Relaxed structures from a DFT study of Si in place of Zn at the 180° domain wall on (21-30) in wurtzite ZnO

They can include metastable forms and reference structures, such as a clean host or a free molecule. Learned potentials proposed many of the starting structures, and made any amorphous part.

The defect with the wall at one place (O108SiZn107, charge +2), relaxed in r2SCAN+rVV10:
216
Lattice="10.3901 0 0 0 8.5351 0 -0.0003 3.0373 28.6637" pbc="T T T"
O 2.868 0.248 0.39
O 8.064 0.248 0.389
Zn 10.092 0.249 0.394
Zn 4.896 0.251 0.392
O 0.271 2.061 0.754
Zn 2.3 2.057 0.757
O 5.467 2.061 0.75
Zn 7.496 2.057 0.755
O 2.872 5.74 1.469
Zn 4.899 5.737 1.468
O 8.069 5.74 1.468
Zn 10.095 5.735 1.474
O 0.297 7.562 1.798
Zn 2.271 7.563 1.781
O 5.493 7.562 1.792
Zn 7.467 7.562 1.78
O 2.895 2.69 2.509
Zn 4.867 2.686 2.487
O 8.092 2.689 2.506
Zn 10.063 2.684 2.494
Zn 2.272 4.516 2.848
Zn 7.468 4.515 2.846
O 0.299 4.509 2.873
O 5.495 4.509 2.861
Zn 4.866 8.177 3.543
O 2.895 8.179 3.56
O 8.092 8.178 3.558
Zn 10.062 8.175 3.551
O 0.298 1.468 3.925
Zn 2.269 1.468 3.904
O 5.493 1.468 3.914
Zn 7.465 1.467 3.9
O 2.895 5.124 4.631
Zn 4.866 5.123 4.606
O 8.093 5.122 4.627
Zn 10.063 5.119 4.622
Zn 2.271 6.957 4.945
Zn 7.466 6.953 4.941
O 0.299 6.952 4.976
O 5.494 6.953 4.963
O 2.892 2.082 5.686
Zn 4.865 2.078 5.652
O 8.09 2.078 5.68
Zn 10.061 2.077 5.665
Zn 2.265 3.908 6.014
O 5.491 3.904 6.035
Zn 7.464 3.905 6.011
O 0.293 3.904 6.065
O 2.89 7.569 6.734
Zn 4.863 7.563 6.699
O 8.088 7.563 6.728
Zn 10.058 7.562 6.712
O 0.291 0.856 7.107
Zn 2.263 0.859 7.063
O 5.484 0.855 7.085
Zn 7.455 0.851 7.052
O 2.878 4.52 7.813
Zn 4.853 4.519 7.762
O 8.086 4.512 7.804
Zn 10.056 4.516 7.8
O 5.481 6.345 8.138
Zn 7.451 6.342 8.098
Zn 2.254 6.353 8.105
O 0.284 6.353 8.168
Zn 4.847 1.467 8.81
O 8.069 1.46 8.848
Zn 10.033 1.469 8.825
O 2.875 1.47 8.864
Zn 2.245 3.291 9.168
O 5.459 3.295 9.205
Zn 7.426 3.28 9.15
O 0.276 3.285 9.272
O 2.873 6.967 9.906
Zn 4.849 6.954 9.868
O 8.076 6.957 9.894
Zn 10.041 6.985 9.89
Zn 2.248 8.785 10.236
Zn 7.432 8.773 10.222
O 0.276 8.822 10.31
O 5.462 8.782 10.256
Zn 4.838 3.921 10.932
O 2.841 3.909 10.995
O 8.056 3.879 10.96
Zn 9.996 3.946 10.951
Zn 7.461 5.715 11.227
O 0.238 5.73 11.31
Zn 2.268 5.747 11.25
O 5.444 5.732 11.293
O 2.806 9.389 12.049
Zn 4.871 9.389 11.978
O 8.05 9.393 12.001
Zn 10.045 9.407 12.018
Zn 7.404 2.647 12.293
Zn 2.361 2.66 12.324
O 5.378 2.684 12.366
O 0.162 2.767 12.654
Zn 5.515 6.338 13.136
O 7.568 6.3 13.128
Zn 0.291 6.36 13.13
O 2.296 6.31 13.16
Zn 2.924 8.104 13.522
O 4.94 8.146 13.506
Zn 8.053 8.127 13.489
O 10.102 8.138 13.53
Si 0.406 3.295 14.201
Zn 5.52 3.297 14.216
O 7.533 3.269 14.164
O 2.076 3.314 14.274
O 10.22 4.822 14.468
O 4.904 5.108 14.539
Zn 8.112 5.07 14.503
Zn 2.968 5.166 14.56
Zn 0.377 8.772 15.229
Zn 5.561 8.784 15.247
O 7.545 8.794 15.242
O 10.224 2.256 15.35
O 2.323 8.79 15.25
O 4.909 2.079 15.59
Zn 8.119 2.082 15.564
Zn 2.977 2.034 15.668
O 7.57 5.716 16.249
O 2.322 5.729 16.297
Zn 5.585 5.736 16.309
Zn 0.381 5.755 16.363
O 4.944 7.556 16.636
O 10.122 7.57 16.602
Zn 2.981 7.556 16.681
Zn 8.139 7.554 16.665
O 7.563 2.67 17.315
Zn 0.382 2.728 17.422
O 2.322 2.696 17.352
Zn 5.58 2.682 17.379
Zn 2.988 4.52 17.739
O 4.951 4.511 17.684
Zn 8.129 4.512 17.725
O 10.106 4.521 17.674
Zn 0.358 8.161 18.426
O 2.324 8.171 18.396
Zn 5.549 8.164 18.436
O 7.521 8.156 18.395
O 4.927 9.999 18.741
O 10.109 9.995 18.693
Zn 2.96 9.991 18.796
Zn 8.132 9.983 18.78
Zn 0.344 5.125 19.497
O 2.312 5.12 19.451
Zn 5.54 5.122 19.496
O 7.511 5.116 19.451
Zn 2.938 6.948 19.846
O 4.907 6.947 19.807
Zn 8.13 6.944 19.845
O 10.103 6.95 19.793
Zn 0.33 10.594 20.529
O 2.299 10.604 20.508
Zn 5.533 10.603 20.547
O 7.506 10.6 20.504
O 10.096 3.888 20.846
Zn 2.929 3.896 20.895
O 4.899 3.894 20.859
Zn 8.124 3.894 20.893
Zn 0.327 7.553 21.598
O 2.297 7.557 21.571
Zn 5.522 7.556 21.602
O 7.494 7.555 21.571
O 4.893 9.384 21.921
O 10.088 9.383 21.907
Zn 2.922 9.386 21.953
Zn 8.115 9.383 21.952
Zn 0.322 4.5 22.644
O 2.292 4.507 22.624
O 7.489 4.505 22.623
Zn 5.517 4.505 22.65
Zn 2.918 6.335 23.005
O 4.89 6.332 22.979
Zn 8.113 6.333 23.005
O 10.085 6.329 22.972
Zn 0.317 9.988 23.703
O 2.289 9.993 23.689
Zn 5.513 9.991 23.711
O 7.486 9.992 23.688
O 4.888 3.286 24.033
O 10.083 3.284 24.029
Zn 2.918 3.287 24.052
Zn 8.112 3.286 24.052
O 2.29 6.943 24.745
O 7.486 6.942 24.744
Zn 0.319 6.941 24.755
Zn 5.515 6.943 24.759
Zn 2.918 8.77 25.112
O 4.888 8.769 25.098
Zn 8.113 8.769 25.111
O 10.084 8.768 25.093
Zn 0.317 3.892 25.811
O 2.289 3.901 25.797
Zn 5.512 3.894 25.813
O 7.485 3.9 25.797
Zn 2.917 5.725 26.171
O 4.889 5.721 26.153
Zn 8.113 5.725 26.171
O 10.085 5.72 26.152
Zn 0.317 9.38 26.875
O 2.291 9.382 26.864
Zn 5.513 9.382 26.877
O 7.488 9.382 26.864
Zn 2.885 11.207 27.19
O 4.911 11.203 27.191
Zn 8.082 11.207 27.19
O 10.108 11.203 27.192
O 2.317 6.348 27.91
O 7.514 6.35 27.909
Zn 0.289 6.352 27.904
Zn 5.485 6.354 27.903
Zn 2.887 8.159 28.266
O 4.915 8.162 28.268
Zn 8.086 8.16 28.266
O 10.114 8.162 28.271

The defect with the wall at one place (O108SiZn107, charge +2), relaxed in r2SCAN+rVV10:
216
Lattice="10.3901 0 0 0 8.5351 0 -0.0003 3.0373 28.6637" pbc="T T T"
O 2.869 0.248 0.391
Zn 4.898 0.249 0.392
O 8.066 0.248 0.391
Zn 10.094 0.248 0.394
O 0.273 2.059 0.754
Zn 2.302 2.057 0.757
O 5.47 2.059 0.751
Zn 7.498 2.057 0.756
O 2.875 5.741 1.467
Zn 4.902 5.737 1.466
O 8.072 5.741 1.468
Zn 10.098 5.734 1.472
O 0.3 7.561 1.799
Zn 2.274 7.562 1.782
O 5.497 7.561 1.793
Zn 7.471 7.562 1.783
O 2.899 2.689 2.508
Zn 4.871 2.684 2.489
O 8.096 2.688 2.508
Zn 10.067 2.683 2.495
Zn 2.276 4.516 2.846
Zn 7.473 4.516 2.847
O 0.303 4.508 2.871
O 5.5 4.509 2.859
Zn 4.872 8.175 3.545
O 2.901 8.178 3.561
O 8.097 8.176 3.562
Zn 10.067 8.174 3.552
O 0.303 1.467 3.926
Zn 2.275 1.467 3.904
O 5.499 1.466 3.915
Zn 7.471 1.466 3.903
O 2.902 5.125 4.628
Zn 4.873 5.123 4.603
O 8.1 5.123 4.627
Zn 10.07 5.119 4.62
Zn 2.278 6.956 4.947
Zn 7.474 6.953 4.949
O 0.305 6.952 4.978
O 5.501 6.952 4.966
O 2.9 2.079 5.685
Zn 4.873 2.075 5.654
O 8.098 2.077 5.683
Zn 10.069 2.074 5.667
Zn 2.274 3.907 6.009
O 5.5 3.903 6.03
Zn 7.472 3.905 6.01
O 0.302 3.903 6.06
O 2.9 7.567 6.735
Zn 4.873 7.562 6.703
O 8.096 7.561 6.738
Zn 10.066 7.562 6.713
O 0.3 0.855 7.111
Zn 2.272 0.857 7.063
O 5.492 0.855 7.09
Zn 7.463 0.852 7.056
O 2.889 4.52 7.805
Zn 4.863 4.518 7.756
O 8.098 4.513 7.802
Zn 10.066 4.515 7.794
O 5.494 6.342 8.142
Zn 7.466 6.341 8.116
Zn 2.266 6.351 8.109
O 0.295 6.35 8.169
Zn 4.859 1.464 8.819
Zn 10.044 1.464 8.832
O 2.885 1.469 8.864
O 8.078 1.462 8.854
Zn 2.256 3.293 9.159
O 5.473 3.297 9.198
Zn 7.44 3.287 9.153
O 0.286 3.285 9.266
O 8.086 6.947 9.917
O 2.885 6.963 9.906
Zn 4.859 6.955 9.865
Zn 10.052 6.986 9.886
Zn 2.253 8.78 10.225
Zn 7.435 8.768 10.214
O 0.282 8.822 10.32
O 5.468 8.78 10.264
Zn 4.847 3.915 10.921
Zn 10.008 3.938 10.944
O 2.853 3.907 10.981
O 8.066 3.892 10.961
O 0.287 5.723 11.316
Zn 2.257 5.749 11.275
O 5.477 5.731 11.312
Zn 7.442 5.725 11.286
Zn 4.849 9.364 12.01
O 8.072 9.382 12.011
O 2.849 9.388 12.052
Zn 10.017 9.375 12.05
Zn 7.407 2.647 12.274
Zn 2.36 2.663 12.305
O 5.385 2.676 12.348
O 0.165 2.77 12.642
Zn 4.878 6.362 13.034
Zn 10.082 6.362 13.019
O 2.84 6.321 13.061
O 8.105 6.323 13.07
Zn 2.293 8.129 13.417
Zn 7.487 8.14 13.387
O 0.252 8.155 13.44
O 5.468 8.16 13.423
O 7.522 3.27 14.148
Si 0.404 3.304 14.188
Zn 5.502 3.295 14.192
O 2.078 3.307 14.26
O 10.241 4.827 14.47
Zn 8.014 5.07 14.526
Zn 2.927 5.136 14.597
O 4.909 5.093 14.556
O 7.586 8.794 15.239
O 10.217 2.264 15.339
Zn 0.317 8.802 15.28
O 2.317 8.795 15.265
Zn 5.538 8.79 15.282
O 4.906 2.08 15.583
Zn 8.109 2.084 15.552
Zn 2.973 2.026 15.663
Zn 0.347 5.743 16.325
O 2.296 5.732 16.303
Zn 5.555 5.736 16.308
O 7.542 5.721 16.263
O 4.925 7.558 16.64
O 10.104 7.561 16.605
Zn 2.958 7.561 16.669
Zn 8.121 7.559 16.661
O 2.314 2.7 17.345
O 7.552 2.674 17.306
Zn 0.374 2.737 17.422
Zn 5.57 2.69 17.375
Zn 2.972 4.522 17.745
O 4.933 4.513 17.692
Zn 8.118 4.511 17.731
O 10.093 4.526 17.672
Zn 0.35 8.158 18.427
O 2.314 8.17 18.397
Zn 5.536 8.166 18.442
O 7.507 8.158 18.396
O 4.917 10.003 18.736
O 10.1 9.994 18.684
Zn 2.95 9.992 18.789
Zn 8.121 9.986 18.771
Zn 0.332 5.128 19.493
O 2.3 5.122 19.455
Zn 5.529 5.123 19.499
O 7.5 5.118 19.455
O 4.897 6.948 19.81
Zn 8.119 6.947 19.845
Zn 2.928 6.95 19.846
O 10.092 6.952 19.795
Zn 0.321 10.594 20.523
O 2.29 10.604 20.503
Zn 5.525 10.604 20.543
O 7.498 10.601 20.498
O 10.088 3.888 20.843
Zn 2.92 3.896 20.895
O 4.891 3.894 20.861
Zn 8.116 3.894 20.894
Zn 0.32 7.554 21.598
O 2.289 7.559 21.572
Zn 5.514 7.557 21.605
O 7.486 7.556 21.573
Zn 2.915 9.387 21.95
O 4.887 9.387 21.918
Zn 8.108 9.385 21.948
O 10.081 9.385 21.904
Zn 0.315 4.5 22.641
O 2.286 4.507 22.625
O 7.483 4.505 22.623
Zn 5.511 4.505 22.651
Zn 2.912 6.335 23.005
O 4.884 6.332 22.98
Zn 8.107 6.333 23.005
O 10.08 6.328 22.972
Zn 0.312 9.989 23.7
O 2.284 9.994 23.687
Zn 5.508 9.991 23.709
O 7.481 9.992 23.686
O 4.883 3.286 24.034
O 10.079 3.284 24.028
Zn 2.913 3.288 24.052
Zn 8.108 3.286 24.052
O 2.286 6.943 24.745
O 7.483 6.942 24.745
Zn 0.316 6.94 24.754
Zn 5.511 6.943 24.759
Zn 2.914 8.77 25.109
O 4.885 8.769 25.096
Zn 8.11 8.77 25.109
O 10.081 8.768 25.091
Zn 0.314 3.892 25.81
O 2.286 3.901 25.798
Zn 5.51 3.893 25.814
O 7.483 3.9 25.798
Zn 2.915 5.725 26.17
O 4.887 5.72 26.154
Zn 8.111 5.725 26.171
O 10.083 5.72 26.152
Zn 0.316 9.38 26.873
O 2.29 9.382 26.863
Zn 5.512 9.382 26.875
O 7.487 9.382 26.863
Zn 2.884 11.207 27.19
O 4.911 11.203 27.192
Zn 8.081 11.207 27.191
O 10.107 11.202 27.192
O 2.317 6.349 27.91
O 7.514 6.35 27.91
Zn 0.289 6.351 27.904
Zn 5.486 6.352 27.904
Zn 2.888 8.16 28.264
O 4.916 8.161 28.267
Zn 8.086 8.16 28.266
O 10.114 8.161 28.27

The defect with the wall at one place (O108SiZn107, charge +2), relaxed in r2SCAN+rVV10:
216
Lattice="10.3901 0 0 0 8.5351 0 -0.0003 3.0373 28.6637" pbc="T T T"
O 2.87 0.248 0.394
Zn 4.898 0.249 0.398
O 8.068 0.248 0.396
Zn 10.096 0.248 0.397
O 0.274 2.06 0.753
Zn 2.303 2.057 0.756
O 5.471 2.059 0.753
Zn 7.499 2.057 0.758
O 2.876 5.739 1.471
Zn 4.903 5.735 1.472
O 8.074 5.74 1.471
Zn 10.1 5.733 1.473
O 0.302 7.56 1.8
Zn 2.276 7.561 1.785
O 5.498 7.56 1.798
Zn 7.472 7.561 1.786
O 2.901 2.687 2.508
Zn 4.873 2.683 2.492
O 8.097 2.687 2.509
Zn 10.068 2.681 2.494
Zn 2.278 4.513 2.85
Zn 7.474 4.514 2.85
O 0.305 4.506 2.871
O 5.501 4.507 2.866
O 2.903 8.173 3.565
Zn 4.873 8.172 3.551
O 8.099 8.174 3.565
Zn 10.069 8.17 3.554
O 0.305 1.463 3.923
Zn 2.277 1.464 3.902
O 5.501 1.464 3.918
Zn 7.472 1.465 3.903
O 2.904 5.118 4.632
Zn 4.875 5.118 4.612
O 8.101 5.121 4.631
Zn 10.071 5.115 4.619
Zn 2.28 6.949 4.95
O 0.307 6.947 4.979
O 5.503 6.948 4.972
Zn 7.475 6.951 4.95
O 2.903 2.074 5.683
Zn 4.875 2.073 5.657
O 8.1 2.077 5.683
Zn 10.071 2.07 5.663
Zn 2.278 3.901 6.016
O 5.501 3.9 6.043
Zn 7.473 3.903 6.014
O 0.305 3.898 6.057
O 2.901 7.555 6.74
Zn 4.874 7.556 6.709
O 8.099 7.56 6.739
Zn 10.07 7.553 6.716
O 0.301 0.849 7.103
Zn 2.274 0.848 7.056
O 5.497 0.85 7.09
Zn 7.467 0.851 7.055
O 2.892 4.509 7.812
Zn 4.865 4.513 7.772
O 8.099 4.513 7.807
Zn 10.069 4.51 7.788
Zn 2.269 6.34 8.117
Zn 7.466 6.342 8.115
O 0.296 6.342 8.174
O 5.495 6.34 8.153
Zn 4.862 1.458 8.817
Zn 10.047 1.458 8.823
O 2.89 1.456 8.85
O 8.08 1.466 8.853
Zn 2.267 3.277 9.173
O 5.475 3.289 9.219
Zn 7.441 3.289 9.158
O 0.292 3.276 9.255
O 2.881 6.948 9.919
Zn 4.855 6.952 9.879
O 8.089 6.954 9.916
Zn 10.06 6.971 9.896
Zn 2.26 8.776 10.22
Zn 7.439 8.774 10.212
O 0.285 8.813 10.303
O 5.474 8.782 10.27
Zn 4.822 3.894 10.94
Zn 10.026 3.95 10.919
O 2.839 3.866 10.995
O 8.084 3.903 10.965
O 0.294 5.723 11.339
Zn 2.268 5.719 11.282
O 5.454 5.716 11.319
Zn 7.415 5.728 11.261
Zn 10.039 9.338 12.038
O 2.844 9.396 12.026
Zn 4.83 9.383 12.003
O 8.091 9.4 12.013
Zn 7.421 2.66 12.274
Zn 2.273 2.672 12.402
O 5.49 2.676 12.381
O 0.174 2.754 12.679
O 8.097 6.323 13.045
O 2.856 6.3 13.093
Zn 4.844 6.328 13.07
Zn 10.051 6.335 13.058
Zn 7.457 8.139 13.341
O 0.269 8.13 13.433
Zn 2.316 8.139 13.396
O 5.445 8.152 13.4
O 2.874 3.269 14.14
Zn 4.894 3.308 14.111
O 8.315 3.345 14.057
Si 9.988 3.311 14.124
O 0.154 4.828 14.433
Zn 7.476 5.167 14.446
Zn 2.367 5.071 14.488
O 5.493 5.106 14.468
O 7.576 8.789 15.199
Zn 0.344 8.824 15.258
O 2.34 8.779 15.254
Zn 5.51 8.763 15.259
O 10.224 2.255 15.377
Zn 8.012 2.035 15.632
O 5.011 2.061 15.613
Zn 2.986 2.014 15.659
O 2.279 5.729 16.287
O 7.568 5.731 16.295
Zn 5.535 5.735 16.357
Zn 0.307 5.771 16.374
O 4.919 7.55 16.642
Zn 8.127 7.566 16.648
O 10.107 7.598 16.598
Zn 2.949 7.545 16.657
O 2.326 2.683 17.342
O 7.538 2.706 17.327
Zn 0.386 2.735 17.386
Zn 5.545 2.695 17.399
Zn 2.943 4.518 17.724
O 4.908 4.515 17.707
Zn 8.13 4.537 17.747
O 10.1 4.52 17.689
Zn 0.352 8.178 18.427
O 2.314 8.165 18.39
Zn 5.537 8.173 18.44
O 7.51 8.18 18.382
O 10.103 10.014 18.681
Zn 2.947 9.986 18.793
O 4.915 10.001 18.759
Zn 8.13 9.998 18.788
O 2.301 5.122 19.45
Zn 0.336 5.135 19.506
Zn 5.522 5.128 19.511
O 7.493 5.13 19.468
Zn 2.929 6.951 19.841
O 4.899 6.956 19.811
Zn 8.115 6.963 19.838
O 10.089 6.962 19.788
Zn 0.321 10.605 20.521
O 2.29 10.605 20.506
O 7.498 10.613 20.506
Zn 5.524 10.608 20.558
Zn 2.918 3.898 20.893
O 4.889 3.898 20.87
Zn 8.115 3.906 20.903
O 10.086 3.896 20.852
Zn 0.319 7.561 21.594
O 2.289 7.56 21.569
Zn 5.514 7.563 21.607
O 7.487 7.566 21.57
O 4.885 9.389 21.93
O 10.082 9.392 21.903
Zn 2.913 9.389 21.952
Zn 8.11 9.393 21.954
Zn 0.316 4.506 22.649
O 2.286 4.51 22.625
O 7.482 4.513 22.633
Zn 5.51 4.51 22.659
Zn 2.912 6.339 23.003
O 4.884 6.338 22.983
Zn 8.107 6.343 23.004
O 10.079 6.337 22.97
Zn 0.312 9.993 23.701
O 2.284 9.996 23.69
Zn 5.508 9.995 23.718
O 7.482 9.998 23.692
O 4.883 3.289 24.041
O 10.079 3.288 24.032
Zn 2.912 3.29 24.053
Zn 8.108 3.292 24.058
O 2.287 6.946 24.745
O 7.483 6.948 24.746
Zn 0.316 6.945 24.754
Zn 5.511 6.947 24.762
Zn 2.914 8.773 25.112
O 4.885 8.771 25.103
Zn 8.111 8.774 25.114
O 10.082 8.772 25.092
Zn 0.315 3.895 25.814
O 2.287 3.903 25.8
Zn 5.51 3.896 25.819
O 7.483 3.904 25.804
Zn 2.915 5.728 26.17
O 4.887 5.724 26.157
Zn 8.111 5.729 26.172
O 10.083 5.723 26.151
Zn 0.317 9.382 26.874
O 2.291 9.384 26.867
Zn 5.513 9.383 26.881
O 7.487 9.384 26.868
Zn 2.885 11.209 27.193
O 4.911 11.204 27.197
Zn 8.081 11.21 27.195
O 10.108 11.204 27.194
Zn 0.29 6.352 27.904
O 2.318 6.35 27.911
Zn 5.486 6.353 27.907
O 7.515 6.351 27.912
Zn 2.889 8.161 28.268
O 4.917 8.162 28.272
Zn 8.086 8.161 28.269
O 10.114 8.162 28.27

The defect with the wall at one place (O108SiZn107, charge +2), relaxed in r2SCAN+rVV10:
216
Lattice="10.3901 0 0 0 8.5351 0 -0.0003 3.0373 28.6637" pbc="T T T"
O 2.87 0.248 0.391
Zn 4.899 0.248 0.394
O 8.067 0.249 0.396
Zn 10.095 0.248 0.396
O 0.275 2.059 0.755
Zn 2.304 2.057 0.756
O 5.471 2.058 0.753
Zn 7.499 2.058 0.76
O 2.877 5.74 1.469
Zn 4.904 5.735 1.47
O 8.074 5.741 1.474
Zn 10.1 5.734 1.475
O 0.303 7.561 1.8
Zn 2.277 7.562 1.782
O 5.499 7.561 1.795
Zn 7.473 7.562 1.787
O 2.903 2.688 2.507
Zn 4.875 2.684 2.491
O 8.098 2.689 2.512
Zn 10.07 2.683 2.495
Zn 2.28 4.515 2.848
O 0.307 4.507 2.872
O 5.503 4.508 2.865
Zn 7.476 4.516 2.854
Zn 4.876 8.175 3.548
O 2.905 8.176 3.561
O 8.101 8.177 3.566
Zn 10.071 8.173 3.553
O 0.308 1.465 3.924
Zn 2.28 1.466 3.901
O 5.504 1.466 3.918
Zn 7.475 1.467 3.908
O 2.907 5.122 4.629
Zn 4.879 5.121 4.611
O 8.104 5.123 4.636
Zn 10.074 5.118 4.62
Zn 2.284 6.953 4.946
O 0.31 6.95 4.977
O 5.506 6.951 4.969
Zn 7.479 6.954 4.952
O 2.907 2.078 5.681
Zn 4.879 2.076 5.657
O 8.103 2.079 5.689
Zn 10.074 2.074 5.663
Zn 2.281 3.904 6.012
O 5.505 3.903 6.042
Zn 7.477 3.906 6.02
O 0.309 3.901 6.058
O 2.906 7.563 6.733
Zn 4.878 7.562 6.706
O 8.102 7.564 6.742
Zn 10.073 7.56 6.713
O 0.305 0.854 7.105
Zn 2.278 0.854 7.055
O 5.502 0.855 7.091
Zn 7.472 0.855 7.064
O 2.898 4.515 7.807
Zn 4.871 4.517 7.771
O 8.103 4.514 7.816
Zn 10.072 4.513 7.788
Zn 2.274 6.346 8.108
O 5.501 6.344 8.147
Zn 7.471 6.345 8.117
O 0.302 6.346 8.167
O 2.896 1.465 8.849
Zn 4.868 1.465 8.818
Zn 10.051 1.466 8.824
O 8.085 1.469 8.866
Zn 2.272 3.286 9.168
O 5.482 3.296 9.218
Zn 7.448 3.293 9.173
O 0.297 3.284 9.258
O 2.888 6.959 9.905
Zn 4.861 6.959 9.87
O 8.095 6.956 9.918
Zn 10.064 6.977 9.886
Zn 2.268 8.784 10.219
Zn 7.446 8.775 10.229
O 0.292 8.816 10.302
O 5.48 8.786 10.271
Zn 4.84 3.902 10.944
Zn 10.029 3.955 10.924
O 2.853 3.885 10.986
O 8.085 3.904 10.989
O 0.301 5.734 11.331
Zn 2.275 5.735 11.268
O 5.466 5.729 11.311
Zn 7.427 5.738 11.272
Zn 10.033 9.343 12.027
O 2.849 9.401 12.024
Zn 4.836 9.39 11.997
O 8.087 9.384 12.036
Zn 7.432 2.65 12.295
Zn 2.278 2.679 12.367
O 5.496 2.682 12.382
O 0.179 2.766 12.652
Zn 10.047 6.338 13.044
O 2.872 6.321 13.071
Zn 4.861 6.334 13.061
O 8.097 6.329 13.061
O 0.304 8.137 13.437
Zn 2.287 8.154 13.417
O 5.462 8.167 13.421
Zn 7.426 8.15 13.415
O 2.892 3.278 14.127
Zn 4.874 3.293 14.132
O 8.367 3.292 14.128
Si 10.034 3.297 14.133
O 0.169 4.837 14.41
O 5.503 5.101 14.448
Zn 7.495 5.136 14.442
Zn 2.38 5.101 14.456
O 8.096 8.802 15.135
Zn 10.097 8.827 15.142
O 2.834 8.791 15.173
Zn 4.892 8.803 15.171
O 0.174 2.269 15.31
Zn 2.383 2.066 15.541
O 5.501 2.079 15.51
Zn 7.496 2.032 15.55
O 2.284 5.71 16.267
Zn 5.533 5.742 16.332
O 7.567 5.726 16.286
Zn 0.307 5.752 16.35
O 10.156 7.574 16.613
Zn 2.906 7.515 16.69
O 4.922 7.539 16.652
Zn 8.112 7.544 16.678
O 2.282 2.678 17.344
Zn 0.311 2.734 17.442
Zn 5.527 2.698 17.414
O 7.552 2.697 17.357
Zn 2.933 4.504 17.713
O 4.895 4.513 17.684
Zn 8.114 4.522 17.739
O 10.089 4.531 17.688
Zn 0.341 8.163 18.428
O 2.304 8.16 18.399
Zn 5.527 8.169 18.426
O 7.5 8.17 18.388
O 4.895 9.997 18.745
O 10.091 9.99 18.715
Zn 2.929 9.984 18.78
Zn 8.116 9.993 18.787
O 2.296 5.117 19.439
Zn 0.33 5.135 19.508
Zn 5.514 5.127 19.495
O 7.484 5.127 19.464
Zn 2.927 6.942 19.848
O 4.894 6.954 19.808
Zn 8.108 6.954 19.846
O 10.081 6.955 19.8
Zn 0.317 10.598 20.541
O 2.285 10.601 20.502
O 7.486 10.603 20.514
Zn 5.514 10.603 20.551
O 10.079 3.891 20.85
Zn 2.913 3.895 20.887
O 4.883 3.896 20.858
Zn 8.105 3.899 20.896
Zn 0.312 7.557 21.601
O 2.283 7.556 21.57
Zn 5.509 7.558 21.604
O 7.48 7.561 21.575
Zn 2.907 9.385 21.949
O 4.879 9.385 21.925
O 10.075 9.385 21.916
Zn 8.103 9.388 21.958
Zn 0.309 4.502 22.647
O 2.28 4.506 22.619
Zn 5.505 4.506 22.649
O 7.477 4.508 22.629
Zn 2.907 6.334 23.004
O 4.879 6.333 22.98
Zn 8.102 6.336 23.006
O 10.074 6.331 22.976
Zn 0.308 9.99 23.71
O 2.28 9.993 23.688
Zn 5.502 9.992 23.714
O 7.476 9.994 23.696
Zn 2.908 3.288 24.049
O 4.878 3.287 24.034
O 10.074 3.285 24.033
Zn 8.103 3.289 24.056
O 2.283 6.943 24.745
O 7.479 6.944 24.748
Zn 0.312 6.941 24.757
Zn 5.507 6.943 24.759
Zn 2.911 8.77 25.111
O 4.881 8.768 25.101
Zn 8.107 8.77 25.116
O 10.078 8.768 25.098
Zn 0.312 3.893 25.813
O 2.284 3.901 25.797
Zn 5.507 3.894 25.814
O 7.48 3.902 25.803
Zn 2.913 5.725 26.17
O 4.885 5.721 26.156
Zn 8.108 5.726 26.173
O 10.08 5.72 26.155
Zn 0.315 9.38 26.878
O 2.289 9.382 26.866
Zn 5.511 9.381 26.878
O 7.485 9.383 26.871
Zn 2.884 11.208 27.19
O 4.91 11.203 27.193
Zn 8.079 11.209 27.195
O 10.106 11.203 27.195
O 2.317 6.35 27.91
Zn 0.289 6.351 27.906
Zn 5.486 6.351 27.906
O 7.514 6.351 27.914
Zn 2.89 8.16 28.266
O 4.917 8.16 28.271
Zn 8.085 8.161 28.272
O 10.113 8.161 28.274
